Relaxed crystal structures

NaBi3O4I2 (Amm2), relaxed in HSE06:
{"group": "Amm2", "cell": {"a": 5.636, "b": 5.651, "c": 13.527}, "sites": [["Na", "2a", 0, 0, 0], ["Bi", "2a", 0, 0, 0.3336], ["Bi", "2b", 0.5, 0, 0.4949], ["Bi", "2b", 0.5, 0, 0.8346], ["O", "8f", 0.2599, 0.239, 0.4118], ["I", "2a", 0, 0, 0.673], ["I", "2b", 0.5, 0, 0.1608]]}

SmBi3O4Cl4 (Pmm2), relaxed in HSE06:
{"group": "Pmm2", "cell": {"a": 3.864, "b": 7.775, "c": 7.892}, "sites": [["Sm", "1a", 0, 0, 0], ["Bi", "1b", 0, 0.5, 0.0136], ["Bi", "2h", 0.5, 0.2465, 0.3213], ["O", "1c", 0.5, 0, 0.169], ["O", "1d", 0.5, 0.5, 0.1605], ["O", "2g", 0, 0.2564, 0.1632], ["Cl", "1a", 0, 0, 0.4994], ["Cl", "1b", 0, 0.5, 0.5], ["Cl", "2h", 0.5, 0.2242, 0.8331]]}

SmBi3O4Cl4 (P4mm), relaxed in HSE06:
{"group": "P4mm", "cell": {"a": 5.5, "c": 7.492}, "sites": [["Sm", "1a", 0, 0, 0], ["Bi", "1b", 0.5, 0.5, 0.0216], ["Bi", "2c", 0.5, 0, 0.3406], ["O", "4d", 0.2499, 0.2499, 0.1777], ["Cl", "1a", 0, 0, 0.5391], ["Cl", "1b", 0.5, 0.5, 0.5245], ["Cl", "2c", 0.5, 0, 0.8372]]}

KBi5Nb4O18 (Cm), relaxed in HSE06:
{"group": "Cm", "cell": {"a": 5.572, "b": 25.195, "c": 5.641, "beta": 91.73}, "sites": [["K", "2a", 0.0079, 0, -0.0124], ["Bi", "2a", 0.4603, 0, 0.5444], ["Bi", "4b", 0.0261, 0.2992, 0.5977], ["Bi", "4b", 0.491, 0.2994, 0.0988], ["Nb", "4b", 0.0079, 0.4154, 0.9955], ["Nb", "4b", 0.4987, 0.416, 0.4868], ["O", "2a", 0.0739, 0, 0.4701], ["O", "2a", 0.4927, 0, 0.9272], ["O", "4b", 0.0565, 0.3429, 0.9544], ["O", "4b", 0.2557, 0.0839, 0.1933], ["O", "4b", 0.2563, 0.4289, 0.2278], ["O", "4b", 0.2495, 0.2507, 0.2877], ["O", "4b", 0.2771, 0.2494, 0.7866], ["O", "4b", 0.2862, 0.4256, 0.7224], ["O", "4b", 0.3026, 0.0795, 0.6819], ["O", "4b", 0.4852, 0.3428, 0.4562]]}
